Relaxed structures: I4/mmm Ba2SnO4(001) on P63/mmc WSe2(0001)

5 cells of Ba2SnO4(001) on 9 of WSe2(0001), with [1-10] along [1-100]; the film is strained by +1.3% and −2.5% in the plane and +0.7% along its normal. The learned potential PET-MAD placed the film on the substrate, for up to three pairs of terminations. DFT then relaxed up to 6 Å on each side of the interface, with the rest of the substrate held and the rest of the film rigid, and the same atoms of each slab alone.

The interface (30 Ba, 60 O, 72 Se, 15 Sn and 36 W atoms), relaxed in r2SCAN+rVV10:
213
Lattice="0 5.7146 0 -14.8469 -2.8573 0 0 0 57.6" pbc="T T F"
Se -13.191 -1.912 6.934
Se -14.841 0.946 6.934
Se -11.541 0.946 6.934
Se -8.242 0.946 6.934
Se -4.942 0.946 6.934
Se -1.643 0.946 6.934
Se -9.892 3.803 6.934
Se -6.592 3.803 6.934
Se -3.293 3.803 6.934
W -14.843 -0.959 8.598
W -11.544 -0.959 8.598
W -8.245 -0.959 8.598
W -13.194 1.898 8.598
W -9.894 1.898 8.598
W -6.595 1.898 8.598
W -3.296 1.898 8.598
W -4.945 4.755 8.598
W -1.646 4.755 8.598
Se -13.193 -1.912 10.258
Se -14.843 0.945 10.258
Se -11.544 0.945 10.258
Se -8.245 0.945 10.258
Se -4.945 0.945 10.258
Se -1.646 0.945 10.258
Se -9.894 3.803 10.258
Se -6.595 3.802 10.258
Se -3.296 3.803 10.258
Se -11.548 -0.952 13.574
Se -8.248 -0.952 13.574
Se -4.949 -0.952 13.574
Se -13.197 1.905 13.574
Se -9.898 1.905 13.574
Se -6.599 1.905 13.574
Se -3.299 1.905 13.574
Se 0 1.905 13.574
Se -1.65 4.762 13.574
W -13.197 -1.905 15.24
W -9.898 -1.905 15.24
W -11.548 0.952 15.24
W -8.248 0.952 15.24
W -4.949 0.952 15.24
W -1.65 0.952 15.24
W -6.599 3.81 15.24
W -3.299 3.81 15.24
W 0 3.81 15.24
Se -11.548 -0.952 16.907
Se -8.248 -0.952 16.907
Se -4.949 -0.952 16.907
Se -13.197 1.905 16.907
Se -9.898 1.905 16.907
Se -6.599 1.905 16.907
Se -3.299 1.905 16.907
Se 0 1.905 16.907
Se -1.65 4.762 16.907
Se -13.197 -1.905 20.116
Se -9.898 -1.905 20.116
Se -11.548 0.952 20.116
Se -8.248 0.952 20.116
Se -4.949 0.952 20.116
Se -1.65 0.952 20.116
Se -6.599 3.81 20.116
Se -3.299 3.81 20.116
Se 0 3.81 20.116
W -11.548 -0.952 21.782
W -8.248 -0.952 21.782
W -4.949 -0.952 21.782
W -13.197 1.905 21.782
W -9.898 1.905 21.782
W -6.599 1.905 21.782
W -3.299 1.905 21.782
W 0 1.905 21.782
W -1.65 4.762 21.782
Se -13.197 -1.905 23.448
Se -9.898 -1.905 23.448
Se -11.548 0.952 23.448
Se -8.248 0.952 23.448
Se -4.949 0.952 23.448
Se -1.65 0.952 23.448
Se -6.599 3.81 23.448
Se -3.299 3.81 23.448
Se 0 3.81 23.448
Se -11.563 -0.957 26.741
Se -8.264 -0.957 26.738
Se -13.215 1.9 26.738
Se -9.917 1.9 26.741
Se -6.616 1.9 26.738
Se -3.316 1.901 26.743
Se -0.016 1.9 26.738
Se -4.965 4.757 26.739
Se -1.668 4.758 26.739
W -13.214 -1.911 28.405
W -11.569 0.948 28.407
W -8.266 0.946 28.405
W -4.969 0.946 28.406
W -1.664 0.946 28.406
W -9.911 3.806 28.407
W -6.615 3.805 28.405
W -3.317 3.807 28.408
W -0.018 3.806 28.405
Se -11.564 -0.965 30.071
Se -8.257 -0.953 30.076
Se -13.223 1.904 30.076
Se -9.916 1.892 30.071
Se -6.621 1.909 30.071
Se -3.317 1.89 30.068
Se -0.012 1.909 30.071
Se -4.971 4.755 30.078
Se -1.662 4.755 30.077
O -3.316 0.445 33.211
O -9.26 0.454 33.209
O -12.22 3.31 33.209
O -6.282 3.323 33.21
O -0.352 3.323 33.21
Ba -6.282 0.448 33.311
Ba -0.349 0.449 33.311
Ba -12.221 0.463 33.308
Ba -9.257 3.319 33.308
Ba -3.315 3.329 33.307
O -13.708 -0.971 35.256
O -10.738 -0.973 35.265
O -7.769 -0.971 35.264
Sn -9.255 0.457 35.258
Sn -3.316 0.458 35.26
O -13.71 1.886 35.264
O -10.741 1.884 35.265
O -7.772 1.886 35.257
O -4.801 1.884 35.258
O -1.831 1.885 35.258
Sn -12.224 3.314 35.257
Sn -6.285 3.313 35.258
Sn -0.347 3.313 35.258
O -4.8 4.742 35.271
O -1.832 4.742 35.271
Ba -12.226 0.456 37.218
Ba -6.287 0.456 37.218
Ba -0.346 0.457 37.218
Ba -9.255 3.313 37.218
Ba -3.317 3.313 37.218
O -9.252 0.458 37.336
O -3.317 0.462 37.338
O -12.227 3.315 37.336
O -6.287 3.309 37.336
O -0.344 3.309 37.336
O -12.225 0.454 39.851
O -6.286 0.454 39.851
O -0.347 0.454 39.851
O -9.255 3.312 39.851
O -3.316 3.312 39.851
Ba -9.255 0.456 39.968
Ba -3.316 0.456 39.968
Ba -12.224 3.313 39.968
Ba -6.285 3.313 39.968
Ba -0.347 3.313 39.968
O -13.709 -0.973 41.931
O -10.739 -0.973 41.929
O -7.77 -0.973 41.931
Sn -12.224 0.455 41.93
Sn -6.285 0.455 41.93
Sn -0.347 0.455 41.93
O -13.708 1.884 41.929
O -10.74 1.884 41.931
O -7.769 1.884 41.929
O -4.801 1.884 41.931
O -1.831 1.884 41.929
Sn -9.255 3.312 41.93
Sn -3.316 3.312 41.93
O -4.8 4.742 41.929
O -1.831 4.741 41.931
Ba -9.254 0.456 43.892
Ba -3.316 0.456 43.892
Ba -12.224 3.313 43.892
Ba -6.285 3.313 43.892
Ba -0.346 3.313 43.892
O -12.225 0.455 44.011
O -6.286 0.455 44.011
O -0.347 0.455 44.011
O -9.255 3.312 44.011
O -3.316 3.312 44.011
O -9.254 0.457 46.522
O -3.315 0.457 46.522
O -12.223 3.315 46.522
O -6.284 3.315 46.522
O -0.346 3.315 46.522
Ba -12.227 0.456 46.642
Ba -6.288 0.456 46.642
Ba -0.349 0.456 46.642
Ba -9.258 3.314 46.642
Ba -3.319 3.314 46.642
O -13.708 -0.974 48.597
O -10.739 -0.973 48.598
O -7.769 -0.974 48.597
Sn -9.254 0.455 48.599
Sn -3.315 0.455 48.599
O -13.708 1.884 48.598
O -10.739 1.883 48.597
O -7.769 1.884 48.598
O -4.8 1.883 48.597
O -1.831 1.884 48.598
Sn -12.224 3.312 48.599
Sn -6.285 3.313 48.599
Sn -0.346 3.312 48.599
O -4.8 4.742 48.598
O -1.83 4.741 48.597
Ba -12.22 0.456 50.555
O -9.255 0.455 50.645
Ba -6.281 0.456 50.555
O -3.316 0.455 50.645
Ba -0.342 0.456 50.555
O -12.224 3.313 50.645
Ba -9.251 3.313 50.555
O -6.285 3.312 50.645
Ba -3.312 3.313 50.555
O -0.346 3.312 50.645

The strained slab of I4/mmm Ba2SnO4(001) alone (30 Ba, 60 O and 15 Sn atoms), relaxed in r2SCAN+rVV10:
105
Lattice="0 5.7146 0 -14.8469 -2.8573 0 0 0 30.72" pbc="T T F"
O -9.254 0.447 6.639
O -3.316 0.447 6.639
O -12.224 3.305 6.639
O -6.285 3.305 6.639
O -0.346 3.305 6.639
Ba -12.224 0.449 6.744
Ba -6.285 0.448 6.744
Ba -0.346 0.449 6.744
Ba -9.254 3.306 6.744
Ba -3.316 3.306 6.744
O -13.709 -0.981 8.689
O -10.739 -0.981 8.689
O -7.77 -0.981 8.689
Sn -9.255 0.448 8.686
Sn -3.316 0.448 8.686
O -13.709 1.877 8.689
O -10.739 1.876 8.689
O -7.77 1.876 8.689
O -4.801 1.876 8.689
O -1.831 1.876 8.689
Sn -12.224 3.305 8.686
Sn -6.285 3.305 8.686
Sn -0.346 3.305 8.686
O -4.801 4.734 8.689
O -1.831 4.734 8.689
Ba -12.225 0.448 10.652
Ba -6.286 0.448 10.652
Ba -0.347 0.448 10.652
Ba -9.255 3.306 10.652
Ba -3.316 3.306 10.652
O -9.255 0.448 10.763
O -3.316 0.448 10.763
O -12.224 3.305 10.763
O -6.285 3.305 10.763
O -0.347 3.305 10.763
O -12.225 0.447 13.282
O -6.286 0.447 13.282
O -0.347 0.447 13.282
O -9.255 3.304 13.282
O -3.317 3.304 13.282
Ba -9.255 0.449 13.4
Ba -3.316 0.449 13.4
Ba -12.224 3.306 13.4
Ba -6.285 3.306 13.4
Ba -0.347 3.306 13.4
O -13.709 -0.981 15.362
O -10.739 -0.98 15.361
O -7.77 -0.981 15.362
Sn -12.224 0.447 15.362
Sn -6.285 0.447 15.362
Sn -0.347 0.447 15.362
O -13.708 1.877 15.361
O -10.74 1.877 15.362
O -7.77 1.877 15.361
O -4.801 1.877 15.362
O -1.831 1.877 15.361
Sn -9.255 3.305 15.362
Sn -3.316 3.305 15.362
O -4.8 4.734 15.361
O -1.831 4.734 15.362
Ba -9.254 0.449 17.323
Ba -3.316 0.448 17.323
Ba -12.224 3.306 17.323
Ba -6.285 3.306 17.323
Ba -0.346 3.306 17.323
O -12.225 0.448 17.442
O -6.286 0.448 17.442
O -0.347 0.448 17.442
O -9.255 3.305 17.442
O -3.317 3.305 17.442
O -9.254 0.45 19.953
O -3.315 0.45 19.953
O -12.223 3.307 19.953
O -6.284 3.307 19.953
O -0.346 3.307 19.953
Ba -12.227 0.449 20.074
Ba -6.288 0.449 20.074
Ba -0.349 0.449 20.074
Ba -9.258 3.306 20.074
Ba -3.319 3.306 20.074
O -13.708 -0.981 22.028
O -10.739 -0.981 22.03
O -7.769 -0.981 22.028
Sn -9.254 0.448 22.031
Sn -3.316 0.448 22.031
O -13.708 1.877 22.03
O -10.739 1.876 22.028
O -7.769 1.877 22.03
O -4.8 1.876 22.028
O -1.831 1.877 22.03
Sn -12.224 3.305 22.031
Sn -6.285 3.305 22.031
Sn -0.346 3.305 22.031
O -4.8 4.734 22.03
O -1.831 4.733 22.028
Ba -12.22 0.449 23.986
Ba -6.281 0.449 23.986
Ba -0.343 0.449 23.986
Ba -9.251 3.306 23.986
Ba -3.312 3.306 23.986
O -9.255 0.448 24.077
O -3.316 0.448 24.077
O -12.224 3.305 24.077
O -6.285 3.305 24.077
O -0.347 3.305 24.077
